Relaxed surfaces of Ca2Pd3Ga (R-3m)

Miller indices refer to the conventional cell with roughly a = 5.6 Å, c = 12.3 Å. A slab's termination, or an adsorbate's site, needn't be the most stable one. Unless it was free, the lattice is the bulk crystal's, which may come from another functional.

A (10-11) slab with OH added as an adsorbate (16 Ca, 8 Ga, 1 H, 1 O and 24 Pd atoms), relaxed in RPBE with the first 26 atoms held:
50
Lattice="5.7502 9.0085 0 -5.7502 9.0085 0 0 0 24.2786" pbc="T T F"
Pd -2.875 5.85 6.428
Pd 2.875 5.85 6.428
Ca 0 6.964 6.806
Ca 0 15.973 6.806
Ca -2.875 11.754 6.919
Ca 2.875 11.754 6.919
Ga -2.875 7.248 8.531
Ga 2.875 7.248 8.531
Ga 0 2.658 8.606
Pd -1.455 4.855 8.627
Pd 1.455 4.855 8.627
Pd -4.348 9.449 8.577
Pd -1.403 9.449 8.577
Pd 1.403 9.449 8.577
Pd 4.348 9.449 8.577
Ga 0 11.667 8.606
Pd -1.455 13.864 8.627
Pd 1.455 13.864 8.627
Ca 0 7.019 10.272
Ca -2.875 11.504 10.304
Ca 2.875 11.504 10.304
Ca 0 16.028 10.272
Pd 0 4.017 10.926
Pd -2.875 8.494 10.853
Pd 2.875 8.494 10.853
Pd 0 13.025 10.926
Ca 2.875 5.513 11.518
Ca -0.034 1.009 11.579
Ca 0.034 10.017 11.579
Ca -2.875 5.442 11.703
Ga -2.875 9.89 12.979
Pd -4.368 7.66 13.11
Pd -1.382 7.66 13.11
Pd -1.464 3.009 13.166
Pd 1.479 3.103 13.222
Pd 1.428 7.682 13.168
Pd 4.323 7.682 13.168
Pd 1.464 12.018 13.166
Pd -1.479 12.111 13.222
Ga -0.016 5.259 13.275
Ga 2.875 9.838 13.256
Ga 0.016 14.267 13.275
Ca 2.875 5.492 14.975
Ca -5.015 9.699 15.175
Ca -0.735 9.699 15.175
Pd 0.076 6.688 15.357
Pd -0.076 15.696 15.357
Ca -2.875 6.731 15.505
O -2.875 9.047 16.28
H -2.875 9.149 17.249

A (10-11) slab (16 Ca, 8 Ga and 24 Pd atoms), relaxed in RPBE with the first 26 atoms held:
48
Lattice="5.7502 9.0085 0 -5.7502 9.0085 0 0 0 24.2786" pbc="T T F"
Pd -2.875 5.85 6.428
Pd 2.875 5.85 6.428
Ca 0 6.964 6.806
Ca 0 15.973 6.806
Ca -2.875 11.754 6.919
Ca 2.875 11.754 6.919
Ga -2.875 7.248 8.531
Ga 2.875 7.248 8.531
Ga 0 2.658 8.606
Pd -1.455 4.855 8.627
Pd 1.455 4.855 8.627
Pd -4.348 9.449 8.577
Pd -1.403 9.449 8.577
Pd 1.403 9.449 8.577
Pd 4.348 9.449 8.577
Ga 0 11.667 8.606
Pd -1.455 13.864 8.627
Pd 1.455 13.864 8.627
Ca 0 7.019 10.272
Ca -2.875 11.504 10.304
Ca 2.875 11.504 10.304
Ca 0 16.028 10.272
Pd 0 4.017 10.926
Pd -2.875 8.494 10.853
Pd 2.875 8.494 10.853
Pd 0 13.025 10.926
Ca 0 1.007 11.482
Ca -2.875 5.493 11.509
Ca 2.875 5.493 11.511
Ca 0 10.015 11.482
Pd -1.473 3.06 13.205
Pd 1.473 3.06 13.206
Ga 0 5.258 13.246
Pd -4.33 7.654 13.158
Pd -1.42 7.654 13.158
Pd 1.42 7.655 13.158
Pd 4.33 7.655 13.158
Ga -2.875 9.846 13.178
Ga 2.875 9.847 13.18
Pd -1.474 12.068 13.206
Pd 1.473 12.068 13.205
Ga 0 14.266 13.246
Ca 0.001 0.755 14.87
Ca -0.001 9.763 14.87
Ca -2.875 5.527 14.977
Ca 2.875 5.524 14.977
Pd 0 6.647 15.352
Pd 0 15.656 15.352
